Relaxed point defects in LuBiO3 (R3c)

Each is one defect in a periodic cell, named by the atoms that it adds and removes. Nearby atoms may have rearranged, and its site needn't be the most stable one. Unless it was free, the lattice is the bulk crystal's, which may come from another functional.

One O vacancy (Bi12Lu12O35, charge +2), loosely relaxed in r2SCAN:
59
Lattice="5.9555 -6.8768 -4.9651 -2.9778 8.5961 -4.9651 5.9555 6.8768 4.9651" pbc="T T T"
O 3.545 3.303 -8.353
O 3.978 0.484 -8.272
Bi 3.011 1.703 -6.797
O 5.269 1.485 -5.866
O 5.017 -1.37 -5.842
O 4.276 4.657 -5.789
O 2.34 6.571 -5.805
Lu 3.026 -1.756 -4.989
Lu 5.88 3.398 -4.984
Bi 5.973 -0.004 -4.275
Bi 8.792 5.165 -4.338
Bi 3.078 5.324 -4.073
O 1.096 2.219 -3.488
O 6.535 4.993 -3.461
O 7.334 -1.91 -3.41
O 3.61 -0.222 -3.378
O 6.967 2.156 -3.397
O 0.597 4.956 -3.435
O 4.012 7.233 -3.427
O 1.371 8.315 -3.387
O 7.331 8.335 -3.42
O 3.565 10.081 -3.43
O 4.002 -3.071 -3.282
O 4.345 3.235 -3.311
Lu 6.05 -3.325 -2.566
Lu 2.998 1.705 -2.528
Lu 8.92 1.723 -2.496
Lu 0.009 6.845 -2.5
Lu 5.997 6.893 -2.507
Bi 2.936 -1.735 -1.801
Bi 9.051 -1.668 -1.805
Bi 0.096 3.44 -1.767
Bi 5.965 3.441 -1.79
Bi 2.93 8.63 -1.809
O 7.677 6.622 -0.95
O 4.562 11.784 -0.954
O 2.357 13.599 -0.957
O 7.937 0.38 -0.912
O 1.949 0.478 -0.916
O 4.618 1.499 -0.907
O 10.573 1.499 -0.913
O 8.356 3.219 -0.887
O 2.353 3.282 -0.91
O 4.983 5.608 -0.901
O 1.651 6.67 -0.914
O 5.398 8.411 -0.93
O 1.89 10.745 -0.949
Lu 5.95 -0.009 -0.067
Lu 0.001 0.047 -0.041
Lu 3.021 5.185 -0.029
Lu 5.732 10.292 0.069
Bi 6.052 6.875 0.647
Bi 2.984 1.741 0.661
Bi 8.952 1.696 0.68
O 4.011 3.874 1.541
O 7.322 4.907 1.544
O 4.266 10.071 1.538
O 3.647 6.664 1.643
Lu 5.969 3.415 2.391

One O vacancy (Bi12Lu12O35, charge +1, atomic moments summing to 0.6 μB), loosely relaxed in r2SCAN:
59
Lattice="5.9555 -6.8768 -4.9651 -2.9778 8.5961 -4.9651 5.9555 6.8768 4.9651" pbc="T T T"
O 3.969 0.473 -8.285
O 3.531 3.279 -8.333
Bi 2.963 1.702 -6.78
O 5.284 1.51 -5.853
O 4.527 4.842 -5.879
O 2.353 6.638 -5.88
O 4.979 -1.325 -5.841
Lu 3.006 -1.746 -4.989
Lu 5.929 3.422 -4.997
Bi 5.961 0.012 -4.276
Bi 2.957 5.105 -4.264
Bi 8.856 5.161 -4.315
O 7.333 -1.934 -3.422
O 3.581 -0.203 -3.384
O 1.057 2.188 -3.414
O 6.981 2.154 -3.395
O 4.34 3.207 -3.365
O 0.559 4.966 -3.365
O 6.565 4.971 -3.419
O 3.972 7.27 -3.398
O 7.305 8.328 -3.406
O 1.338 8.357 -3.387
O 3.569 10.103 -3.416
O 4.015 -3.041 -3.329
Lu 6.045 -3.347 -2.553
Lu 2.989 1.712 -2.51
Lu 8.933 1.715 -2.505
Lu -0.002 6.875 -2.487
Lu 5.943 6.869 -2.521
Bi 2.97 -1.735 -1.81
Bi 9.021 -1.697 -1.814
Bi 0.057 3.446 -1.758
Bi 5.97 3.433 -1.808
Bi 2.965 8.592 -1.827
O 7.922 0.404 -0.909
O 1.951 0.465 -0.893
O 4.609 1.481 -0.902
O 10.559 1.475 -0.905
O 8.348 3.231 -0.902
O 2.359 3.277 -0.915
O 4.973 5.601 -0.898
O 7.637 6.62 -0.94
O 1.631 6.672 -0.897
O 5.403 8.413 -0.914
O 1.925 10.764 -0.923
O 4.596 11.78 -0.924
O 2.375 13.585 -0.926
Lu 0.001 0.027 -0.027
Lu 5.955 -0.028 -0.045
Lu 3.006 5.182 -0.044
Lu 5.83 10.299 0.063
Bi 2.996 1.731 0.667
Bi 8.938 1.699 0.673
Bi 6.02 6.865 0.657
O 4.025 3.883 1.549
O 7.323 4.897 1.556
O 3.623 6.675 1.602
O 4.311 10.062 1.554
Lu 5.975 3.419 2.426

One Lu vacancy (Bi12Lu11O36, charge -3), loosely relaxed in r2SCAN:
59
Lattice="5.9555 -6.8768 -4.9651 -2.9778 8.5961 -4.9651 5.9555 6.8768 4.9651" pbc="T T T"
O 4.035 0.263 -8.334
O 3.719 3.375 -8.34
Bi 2.992 1.729 -7.099
O 5.406 1.503 -5.885
O 1.932 3.943 -5.884
O 4.629 4.958 -5.867
O 2.399 6.742 -5.879
O 4.923 -1.328 -5.844
Lu 5.94 3.428 -5.009
Lu 0.005 3.471 -4.965
Bi 5.935 -0.047 -4.292
Bi 2.983 5.172 -4.292
Bi 8.886 5.329 -4.293
O 4.052 -3.003 -3.447
O 7.274 -1.931 -3.424
O 3.566 -0.213 -3.406
O 1.053 2.133 -3.367
O 6.959 2.191 -3.378
O 4.302 3.211 -3.444
O 0.646 4.966 -3.413
O 6.519 5.024 -3.434
O 4.012 7.298 -3.406
O 1.358 8.277 -3.399
O 7.148 8.404 -3.349
O 3.55 10.077 -3.334
Lu 5.969 -3.371 -2.5
Lu 3.034 1.711 -2.518
Lu 8.921 1.766 -2.502
Lu 0.023 6.807 -2.493
Lu 5.905 6.87 -2.464
Lu 2.953 11.995 -2.498
Bi 2.937 -1.673 -1.769
Bi 5.978 3.427 -1.786
Bi 2.92 8.613 -1.781
Bi 9.044 -1.688 -1.731
Bi -0.022 3.323 -1.742
O 2.214 0.346 -0.96
O 4.779 1.509 -1.014
O 8.206 3.318 -0.972
O 1.922 10.606 -0.978
O 7.964 0.472 -0.873
O 10.508 1.702 -0.947
O 2.432 3.189 -0.874
O 4.873 5.645 -0.862
O 1.601 6.562 -0.886
O 7.529 6.598 -0.878
O 4.562 11.794 -0.871
O 2.21 13.399 -0.944
O 5.33 8.425 -0.833
Lu 6.005 0.035 -0.018
Lu 2.961 5.117 0.021
Lu 8.899 5.136 -0.026
Bi 2.846 1.589 0.654
Bi 9.123 1.664 0.681
Bi 5.94 6.905 0.711
O 3.994 3.918 1.608
O 7.301 4.885 1.607
O 3.568 6.726 1.597
O 4.388 10.067 1.621

One Bi vacancy (Bi11Lu12O36, charge -3), loosely relaxed in r2SCAN:
59
Lattice="5.9555 -6.8768 -4.9651 -2.9778 8.5961 -4.9651 5.9555 6.8768 4.9651" pbc="T T T"
Lu 2.979 1.707 -9.769
Lu 2.99 5.063 -7.458
O 4.603 4.932 -5.865
O 2.406 6.744 -5.857
O 4.938 -1.297 -5.839
O 5.491 1.498 -5.813
O 1.909 4.032 -5.799
Lu 0.054 3.411 -4.959
Lu 5.925 3.436 -5.005
Bi 5.98 0.011 -4.289
Bi 2.962 5.207 -4.281
O 6.656 -5.122 -3.711
O -1.808 7.09 -3.708
O 7.067 8.338 -3.697
O 4.034 -2.98 -3.36
O 3.569 -0.214 -3.358
O 6.985 2.203 -3.382
O 4.331 3.202 -3.378
O 6.49 5.003 -3.378
O 1.363 8.27 -3.362
O 3.538 10.111 -3.368
O 7.316 -1.995 -3.332
O 1.042 2.152 -3.346
O 0.618 4.955 -3.314
O 4.033 7.363 -3.348
Lu 3.013 1.704 -2.524
Lu 8.932 1.762 -2.51
Lu -0.1 6.891 -2.483
Lu 6.028 6.953 -2.491
Lu 2.953 12.01 -2.496
Bi 2.999 -1.743 -1.788
Bi 8.932 -1.699 -1.769
Bi 0.015 3.405 -1.765
Bi 5.972 3.497 -1.814
Bi 2.931 8.57 -1.804
O 4.628 1.462 -0.964
O 8.344 3.296 -0.958
O 1.895 10.73 -0.96
O 1.962 0.434 -0.938
O 7.863 0.494 -0.916
O 10.545 1.458 -0.944
O 2.429 3.252 -0.91
O 4.867 5.615 -0.877
O 1.63 6.579 -0.881
O 5.383 8.398 -0.855
O 4.586 11.697 -0.9
O 2.387 13.552 -0.933
O 7.483 6.492 -0.841
Lu 5.931 0.039 -0.012
Lu 2.964 5.152 0.019
Lu 8.939 5.155 -0.016
Bi 8.972 1.624 0.666
Bi 2.859 1.722 0.654
Bi 5.964 6.835 0.676
Bi 3.038 12.093 0.663
O 3.997 3.917 1.615
O 7.327 4.863 1.61
O 3.501 6.707 1.604
O 4.376 10.076 1.613

One interstitial O atom (Bi12Lu12O37, charge -2), loosely relaxed in r2SCAN:
61
Lattice="5.9555 -6.8768 -4.9651 -2.9778 8.5961 -4.9651 5.9555 6.8768 4.9651" pbc="T T T"
O 3.945 0.292 -8.293
O 3.978 2.992 -8.069
Bi 3.01 1.539 -6.649
O 4.633 4.921 -5.981
O 1.951 3.867 -5.923
O 2.453 6.739 -5.915
O 4.915 -1.293 -5.764
O 5.388 1.472 -5.82
Lu 5.917 3.434 -5.016
Lu -0.012 3.464 -4.954
Lu 5.938 -6.781 -4.895
Lu 2.94 -1.68 -4.872
O 5.143 -4.649 -4.622
Bi 2.906 5.228 -4.389
Bi 5.994 -0.032 -4.276
Bi 8.842 5.166 -4.238
O 0.702 5.073 -3.599
O 1.097 2.057 -3.5
O 6.487 5.027 -3.457
O 7.254 -2.092 -3.444
O 7.052 2.225 -3.439
O 3.999 7.415 -3.361
O 1.301 8.306 -3.429
O 3.452 10.187 -3.356
O 3.625 -0.21 -3.287
O 4.362 3.141 -3.349
O 7.329 8.392 -3.272
O 3.831 -2.986 -3.163
Lu 5.923 -3.665 -2.676
Lu 3.001 1.696 -2.454
Lu 8.903 1.7 -2.506
Lu -0.005 6.771 -2.508
Lu 5.929 6.883 -2.379
Bi 8.815 -1.779 -1.858
Bi 5.899 3.529 -1.832
Bi 2.932 8.618 -1.795
Bi -0.086 3.113 -1.672
Bi 2.963 -1.72 -1.643
O 4.794 5.422 -1.116
O 7.621 6.521 -0.984
O 1.595 6.574 -0.958
O 4.674 1.505 -0.925
O 2.287 3.159 -0.89
O 1.874 10.783 -0.945
O 4.567 11.779 -0.891
O 2.005 0.442 -0.771
O 8.024 0.489 -0.847
O 8.594 3.21 -0.812
O 5.243 8.399 -0.818
O 2.335 13.578 -0.784
Lu 2.936 5.093 -0.114
Lu 6.043 0.06 -0.034
Bi 3.045 1.64 0.773
Bi 8.98 1.861 0.892
Bi 5.753 7.034 1.028
O 3.388 6.71 1.396
O 4.027 3.99 1.573
O 4.318 10.056 1.566
O 7.268 5.039 1.731
Lu 5.923 3.51 2.525
O 5.15 7.842 3.087

One interstitial O atom (Bi12Lu12O37, charge -1, atomic moments summing to 0.9 μB), loosely relaxed in r2SCAN:
61
Lattice="5.9555 -6.8768 -4.9651 -2.9778 8.5961 -4.9651 5.9555 6.8768 4.9651" pbc="T T T"
O 3.943 0.305 -8.304
O 4.087 3.054 -8.129
Bi 2.99 1.507 -6.659
O 4.638 4.922 -5.987
O 1.949 3.878 -5.942
O 2.455 6.746 -5.91
O 4.923 -1.306 -5.775
O 5.353 1.464 -5.823
Lu 5.918 3.42 -5.014
Lu -0.01 3.48 -4.954
Lu 5.931 -6.798 -4.924
Lu 2.952 -1.688 -4.882
O 5.162 -4.67 -4.597
Bi 2.896 5.217 -4.384
Bi 5.983 -0.029 -4.27
Bi 8.842 5.164 -4.235
O 0.714 5.103 -3.611
O 1.103 2.071 -3.506
O 7.055 2.199 -3.46
O 6.479 5.029 -3.453
O 7.255 -2.047 -3.438
O 1.226 8.411 -3.43
O 3.627 -0.202 -3.298
O 4.363 3.134 -3.331
O 3.945 7.405 -3.336
O 7.335 8.403 -3.292
O 3.482 10.18 -3.339
O 3.828 -2.99 -3.174
Lu 5.929 -3.625 -2.677
Lu 2.996 1.685 -2.471
Lu 8.897 1.682 -2.505
Lu -0.016 6.782 -2.495
Lu 5.911 6.899 -2.392
Bi 8.797 -1.824 -1.822
Bi 5.903 3.555 -1.831
Bi -0.112 3.137 -1.65
Bi 2.957 8.649 -1.743
Bi 2.953 -1.736 -1.638
O 4.807 5.394 -1.122
O 1.609 6.594 -0.96
O 7.678 6.559 -1.041
O 8.037 0.444 -0.854
O 4.63 1.512 -0.859
O 1.879 10.78 -0.94
O 4.566 11.792 -0.897
O 2.011 0.419 -0.783
O 2.255 3.121 -0.822
O 8.624 3.197 -0.82
O 5.224 8.409 -0.824
O 2.322 13.577 -0.806
Lu 2.931 5.101 -0.109
Lu 6.058 0.06 -0.011
Bi 3.035 1.632 0.742
Bi 8.993 1.87 0.907
Bi 5.771 7.065 1.061
O 3.461 6.664 1.406
O 3.956 3.825 1.56
O 4.315 10.059 1.565
O 7.264 5.038 1.716
Lu 5.92 3.499 2.516
O 5.164 7.877 3.078

One interstitial Lu atom (Bi12Lu13O36, charge +3), loosely relaxed in r2SCAN:
61
Lattice="5.9555 -6.8768 -4.9651 -2.9778 8.5961 -4.9651 5.9555 6.8768 4.9651" pbc="T T T"
O 3.494 3.47 -8.387
O 4.02 0.566 -8.322
Lu 3.014 5.234 -6.944
Bi 2.91 1.718 -6.732
O 5.094 -1.481 -5.762
O 5.308 1.472 -5.753
O 1.975 3.776 -5.835
O 2.263 6.706 -5.597
O 4.577 5.008 -5.463
Lu 3.015 -1.701 -4.991
Lu 5.939 3.41 -4.864
Lu 2.997 8.623 -4.913
Lu 5.99 -3.453 -4.751
Bi 5.953 0.03 -4.196
Bi 2.955 5.215 -3.943
O 1.133 2.175 -3.702
O 0.343 5.084 -3.732
O 4.262 -2.976 -3.439
O 7.205 -2.167 -3.449
O 3.631 -0.124 -3.403
O 7.29 8.367 -3.414
O 6.954 2.088 -3.314
O 6.712 4.892 -3.305
O 3.923 7.206 -3.315
O 1.332 8.395 -3.297
O 3.632 10.074 -3.339
O 4.342 3.283 -3.186
Lu 5.973 6.826 -2.593
Lu 2.97 1.74 -2.46
Lu 8.894 1.674 -2.473
Bi -0.104 3.419 -2.517
Lu -0.031 6.896 -2.458
Bi 9.067 -1.767 -1.775
Bi 2.934 -1.625 -1.782
Bi 6.014 3.465 -1.686
Bi 2.941 8.539 -1.709
O 5.363 8.327 -1.052
O 4.562 11.882 -1.069
O 7.627 6.657 -0.952
O 2.304 13.607 -0.976
O 1.959 0.361 -0.943
O 8.427 3.25 -0.909
O 4.962 5.54 -0.924
O 1.67 6.614 -0.937
O 1.885 10.805 -0.914
O 8.012 0.392 -0.805
O 4.562 1.502 -0.813
O 10.687 1.666 -0.786
O 2.094 3.218 -0.802
Lu 5.902 10.323 -0.479
Lu 2.995 5.129 -0.021
Lu 2.984 15.455 -0.01
Bi 6.006 6.891 0.579
Bi 2.954 11.999 0.587
Bi 8.945 1.717 0.729
Bi 3.019 1.654 0.777
O 4.212 9.864 1.164
O 3.974 3.79 1.534
O 7.358 4.927 1.518
O 3.53 6.608 1.637
Lu 5.973 3.419 2.357

One interstitial Bi atom (Bi13Lu12O36, charge +5), loosely relaxed in r2SCAN:
61
Lattice="5.9555 -6.8768 -4.9651 -2.9778 8.5961 -4.9651 5.9555 6.8768 4.9651" pbc="T T T"
O 3.562 3.538 -8.464
O 4.041 0.595 -8.307
Lu 3.015 5.224 -6.89
Bi 2.853 1.653 -6.67
O 1.874 3.686 -6.078
O 5.13 -1.553 -5.767
O 5.318 1.444 -5.722
O 2.264 6.708 -5.582
O 4.55 4.985 -5.416
Lu 2.993 -1.712 -4.99
Lu -2.947 8.554 -4.937
Lu 3.017 8.622 -4.913
Bi 6.005 -3.463 -4.794
Lu 5.925 3.404 -4.83
Bi 5.921 0.074 -4.151
Bi 2.983 5.271 -3.877
O 1.15 2.192 -3.759
O 0.326 5.101 -3.775
O 4.347 -3.014 -3.526
O 7.154 -2.205 -3.5
O 3.664 -0.112 -3.431
O 7.308 8.353 -3.404
O 6.904 2.054 -3.273
O 6.715 4.871 -3.275
O 3.925 7.21 -3.303
O 1.347 8.425 -3.293
O 3.676 10.083 -3.345
O 4.323 3.311 -3.126
Bi -0.121 3.429 -2.608
Lu 5.978 6.822 -2.592
Lu 2.97 1.731 -2.47
Lu 8.851 1.681 -2.463
Lu -0.012 6.909 -2.454
Bi 9.11 -1.768 -1.733
Bi 2.892 -1.588 -1.734
Bi 2.934 8.543 -1.663
Bi 5.984 3.474 -1.638
O 4.535 11.953 -1.052
O 1.958 0.305 -0.991
O 1.718 6.616 -0.984
O 5.338 8.312 -1.041
O 2.267 13.636 -0.994
O 8.429 3.218 -0.882
O 4.968 5.549 -0.914
O 7.63 6.675 -0.944
O 1.864 10.819 -0.907
O 8.074 0.363 -0.775
O 4.548 1.499 -0.803
O 10.766 1.716 -0.759
O 2.031 3.241 -0.822
Lu 5.86 10.345 -0.545
Lu 3.015 5.162 -0.009
Bi 5.987 6.919 0.592
Bi 2.937 11.976 0.606
Bi 3.105 1.641 0.848
Bi 8.912 1.695 0.777
O 4.153 9.864 1.135
O 3.973 3.762 1.525
O 7.393 4.922 1.521
O 3.513 6.595 1.658
Lu 5.989 3.423 2.351

One interstitial Bi atom (Bi13Lu12O36, charge +3), loosely relaxed in r2SCAN:
61
Lattice="5.9555 -6.8768 -4.9651 -2.9778 8.5961 -4.9651 5.9555 6.8768 4.9651" pbc="T T T"
O 4.018 0.55 -8.34
O 3.52 3.438 -8.322
Lu 2.993 5.246 -6.855
Bi 2.907 1.678 -6.719
O 4.979 -1.324 -5.856
O 5.316 1.53 -5.775
O 1.997 3.717 -5.838
O 2.213 6.681 -5.525
O 4.573 5.063 -5.402
Lu 2.999 -1.709 -4.995
Lu 5.941 3.448 -4.865
Lu 2.988 8.597 -4.902
Bi 6.049 -3.459 -4.716
Bi 5.877 0.072 -4.238
Bi 2.962 5.22 -3.865
O 1.101 2.173 -3.678
O 0.326 5.071 -3.724
O 7.247 -2.172 -3.363
O 3.617 -0.092 -3.428
O 7.291 8.348 -3.421
O 4.235 -2.923 -3.343
O 6.911 2.082 -3.326
O 6.736 4.887 -3.288
O 3.919 7.2 -3.286
O 1.34 8.434 -3.283
O 3.661 10.058 -3.342
O 4.354 3.29 -3.189
Lu 5.979 6.82 -2.582
Lu 8.86 1.642 -2.498
Lu 2.963 1.766 -2.465
Bi -0.199 3.414 -2.523
Lu -0.035 6.904 -2.485
Bi 9.109 -1.763 -1.768
Bi 2.916 -1.611 -1.777
Bi 6.011 3.45 -1.685
Bi 2.938 8.556 -1.683
O 4.593 11.887 -1.073
O 1.672 6.597 -0.967
O 5.365 8.328 -1.047
O 2.344 13.59 -0.983
O 1.948 0.411 -0.944
O 10.597 1.465 -0.905
O 8.449 3.238 -0.928
O 4.968 5.544 -0.929
O 7.611 6.646 -0.939
O 1.892 10.816 -0.92
O 7.957 0.368 -0.825
O 4.586 1.468 -0.829
O 2.245 3.254 -0.842
Lu 5.924 10.321 -0.472
Lu 3.026 5.156 -0.02
Lu 2.995 15.433 -0.018
Bi 6.005 6.9 0.598
Bi 2.979 11.986 0.596
Bi 8.944 1.655 0.674
Bi 3.084 1.666 0.768
O 4.148 9.848 1.117
O 4.013 3.8 1.537
O 7.349 4.944 1.527
O 3.534 6.601 1.627
Lu 6.005 3.406 2.357

One interstitial Bi atom (Bi13Lu12O36, charge +4, atomic moments summing to 0.9 μB), loosely relaxed in r2SCAN:
61
Lattice="5.9555 -6.8768 -4.9651 -2.9778 8.5961 -4.9651 5.9555 6.8768 4.9651" pbc="T T T"
O 4.03 0.557 -8.354
O 3.536 3.46 -8.396
Lu 2.996 5.228 -6.878
Bi 2.876 1.662 -6.718
O 1.893 3.668 -6.053
O 5.013 -1.371 -5.845
O 5.341 1.507 -5.755
O 2.245 6.679 -5.542
O 4.546 5.009 -5.413
Lu 2.99 -1.7 -5.004
Lu 3.002 8.608 -4.896
Lu 5.941 3.431 -4.838
Bi 6.027 -3.472 -4.737
Bi 5.887 0.066 -4.211
O 0.331 5.09 -3.754
Bi 2.986 5.274 -3.839
O 1.126 2.218 -3.714
O 4.289 -2.943 -3.439
O 7.219 -2.197 -3.408
O 3.638 -0.089 -3.441
O 7.3 8.327 -3.419
O 6.912 2.071 -3.29
O 6.733 4.884 -3.271
O 3.935 7.206 -3.286
O 1.356 8.437 -3.282
O 3.676 10.065 -3.331
O 4.352 3.3 -3.154
Lu 5.978 6.816 -2.567
Lu 8.867 1.659 -2.468
Lu 2.968 1.761 -2.47
Bi -0.153 3.449 -2.541
Lu -0.031 6.917 -2.478
Bi 9.097 -1.768 -1.752
Bi 2.892 -1.588 -1.77
Bi 6.006 3.45 -1.656
Bi 2.923 8.547 -1.659
O 4.568 11.938 -1.058
O 1.946 0.339 -1
O 1.705 6.581 -0.999
O 5.334 8.317 -1.028
O 2.292 13.602 -0.989
O 8.435 3.227 -0.896
O 4.981 5.547 -0.897
O 7.615 6.683 -0.932
O 1.892 10.809 -0.906
O 8.009 0.358 -0.793
O 4.573 1.471 -0.818
O 10.651 1.553 -0.847
O 2.194 3.233 -0.83
Lu 5.879 10.33 -0.514
Lu 3.028 5.155 -0.013
Lu 2.998 15.421 -0.016
Bi 5.989 6.914 0.613
Bi 2.953 11.993 0.613
Bi 8.939 1.664 0.731
Bi 3.099 1.671 0.803
O 4.157 9.871 1.148
O 3.997 3.768 1.535
O 7.362 4.943 1.526
O 3.532 6.594 1.647
Lu 5.999 3.411 2.36

One interstitial Bi atom (Bi13Lu12O36, charge +2, atomic moments summing to 0.8 μB), loosely relaxed in r2SCAN:
61
Lattice="5.9555 -6.8768 -4.9651 -2.9778 8.5961 -4.9651 5.9555 6.8768 4.9651" pbc="T T T"
O 4.057 0.523 -8.316
O 3.552 3.363 -8.349
Lu 2.96 5.232 -7.037
Bi 2.931 1.637 -6.742
O 4.963 -1.281 -5.817
O 2.038 3.746 -5.837
O 5.272 1.512 -5.734
O 2.267 6.696 -5.632
O 4.567 5.002 -5.544
Bi 6.277 -3.604 -4.914
Lu 5.893 3.426 -4.878
Lu 3.042 8.576 -4.895
Bi 5.851 0.037 -4.182
Bi 2.938 5.222 -3.993
O 0.436 5.173 -3.667
O 0.89 2.318 -3.514
O 7.31 8.302 -3.451
O 7.326 -2.125 -3.37
O 3.526 -0.061 -3.395
O 4.124 -2.878 -3.305
O 6.858 2.046 -3.285
O 6.681 4.848 -3.31
O 3.953 7.188 -3.318
O 1.395 8.427 -3.282
O 3.67 10.068 -3.341
O 4.312 3.262 -3.189
Lu 5.987 6.793 -2.582
Lu 8.824 1.594 -2.507
Lu 2.81 1.813 -2.475
Bi -0.707 3.763 -2.51
Lu 0.024 6.974 -2.434
Bi 9.095 -1.826 -1.758
Bi 2.951 -1.623 -1.783
Bi 5.947 3.41 -1.689
Bi 3.035 8.639 -1.637
O 5.448 8.363 -1.093
O 1.84 10.754 -0.977
O 4.603 11.807 -1.031
O 2.378 13.55 -1.003
O 1.939 0.501 -0.895
O 10.643 1.472 -0.856
O 8.489 3.22 -0.946
O 4.982 5.594 -0.904
O 7.631 6.642 -0.939
O 7.995 0.353 -0.804
O 4.619 1.452 -0.835
O 2.372 3.281 -0.775
O 1.652 6.67 -0.845
Lu 6.004 10.296 -0.357
Lu 8.933 5.145 -0.003
Lu 3.059 5.235 0.021
Lu 3.02 15.372 -0.016
Bi 6.011 6.964 0.625
Bi 2.943 11.899 0.569
Bi 9.016 1.648 0.689
Bi 3.188 1.638 0.803
O 3.93 9.655 0.895
O 4.058 3.801 1.539
O 7.325 4.972 1.538
O 3.625 6.587 1.68
Lu 6.046 3.427 2.361

O in place of one Lu atom (Bi12Lu11O37, charge +1), loosely relaxed in r2SCAN:
60
Lattice="5.9555 -6.8768 -4.9651 -2.9778 8.5961 -4.9651 5.9555 6.8768 4.9651" pbc="T T T"
O 4.02 0.261 -8.328
O 3.73 3.388 -8.312
Bi 3.075 1.78 -7.047
O 5.248 1.573 -5.945
O 4.594 4.958 -5.884
O 2.395 6.758 -5.854
O 5.014 -1.319 -5.772
O 1.982 3.927 -5.779
Lu 5.971 3.473 -5.048
Lu 2.982 -1.714 -4.926
Bi 3.029 5.181 -4.28
Bi 5.948 -0.026 -4.225
Bi 8.918 5.3 -4.228
O 7.169 -1.912 -3.475
O 6.47 5.077 -3.452
O 3.868 -3.417 -3.396
O 1.032 2.1 -3.384
O 7.004 2.252 -3.44
O 4.35 3.229 -3.38
O 1.374 8.416 -3.374
O 3.947 10.292 -3.449
O 3.706 -0.315 -3.341
O 0.619 4.912 -3.271
O 3.976 7.402 -3.333
O 6.886 8.795 -3.155
Lu 8.879 1.749 -2.608
Lu 5.897 -3.394 -2.471
Lu 3.037 1.681 -2.548
Lu 0.021 6.882 -2.468
Lu 5.893 6.914 -2.422
Bi 8.937 -1.722 -1.789
Bi 0.049 3.422 -1.8
Bi 5.891 3.51 -1.842
Bi 2.935 8.519 -1.692
Bi 2.838 -1.635 -1.614
O 2.158 0.36 -0.969
O 10.637 1.079 -0.955
O 4.72 1.571 -0.988
O 2.314 3.229 -0.957
O 1.94 10.72 -1.022
O 7.976 0.513 -0.854
O 8.647 3.149 -0.862
O 4.859 5.562 -0.943
O 7.535 6.551 -0.859
O 1.696 6.74 -0.919
O 2.146 13.482 -0.885
O 5.242 8.364 -0.759
O 4.563 11.877 -0.803
Lu 5.945 0.047 -0.001
Lu 2.947 5.133 -0.023
Lu 5.951 10.307 -0.021
Bi 2.824 1.675 0.663
Bi 8.903 1.709 0.727
Bi 5.933 6.88 0.764
O 3.968 3.914 1.581
O 3.523 6.703 1.562
O 4.353 10.061 1.608
O 7.338 4.945 1.673
Lu 5.931 3.446 2.475
O 5.588 7.001 4.088

O in place of one Lu atom (Bi12Lu11O37, charge +3), loosely relaxed in r2SCAN:
60
Lattice="5.9555 -6.8768 -4.9651 -2.9778 8.5961 -4.9651 5.9555 6.8768 4.9651" pbc="T T T"
O 3.758 3.274 -8.255
O 3.814 -0.071 -8.131
Lu 2.94 5.137 -7.44
Bi 2.936 1.802 -6.908
O 5.307 1.53 -5.889
O 2.385 6.743 -5.876
O 1.968 3.825 -5.778
O 4.559 4.946 -5.799
O 5.125 -1.376 -5.722
Lu 3.026 -1.71 -4.972
Lu 5.95 3.462 -5.01
Bi 2.986 5.186 -4.272
Bi 8.895 5.244 -4.28
Bi 5.99 -0.028 -4.204
O 7.23 -2.018 -3.477
O 3.981 10.317 -3.493
O 3.906 -3.433 -3.415
O 3.778 -0.259 -3.385
O 0.926 2.069 -3.407
O 6.967 2.254 -3.427
O 6.928 5.199 -3.443
O 1.244 8.438 -3.438
O 4.422 3.341 -3.321
O 0.548 4.852 -3.276
O 3.949 7.393 -3.306
O 6.877 8.786 -3.025
Lu 3.025 1.728 -2.574
Lu 8.852 1.773 -2.637
Lu -0.019 6.832 -2.451
Lu 5.921 6.89 -2.387
Bi 8.859 -1.657 -1.893
Bi 2.959 -1.603 -1.671
Bi 0.115 3.425 -1.708
Bi 5.927 3.387 -1.707
Bi 2.958 8.452 -1.691
O 2.209 3.273 -1.052
O 1.767 6.683 -1.053
O 2.318 0.38 -0.976
O 10.495 0.728 -0.956
O 4.748 1.661 -0.992
O 4.916 5.489 -0.996
O 7.848 0.544 -0.932
O 8.724 3.14 -0.892
O 1.893 11.124 -0.912
O 2.237 13.902 -0.887
O 7.528 6.666 -0.775
O 4.52 11.986 -0.796
O 5.115 8.337 -0.724
Lu 2.999 5.111 -0.079
Lu 5.922 0.052 -0.001
Lu 5.9 10.306 -0.015
Bi 2.838 1.612 0.721
Bi 8.963 1.655 0.665
Bi 5.946 6.848 0.801
O 3.95 10.366 1.392
O 3.393 6.726 1.473
O 4.069 3.983 1.56
O 7.395 4.995 1.618
Lu 6.03 3.486 2.383
O 5.63 6.73 4.119
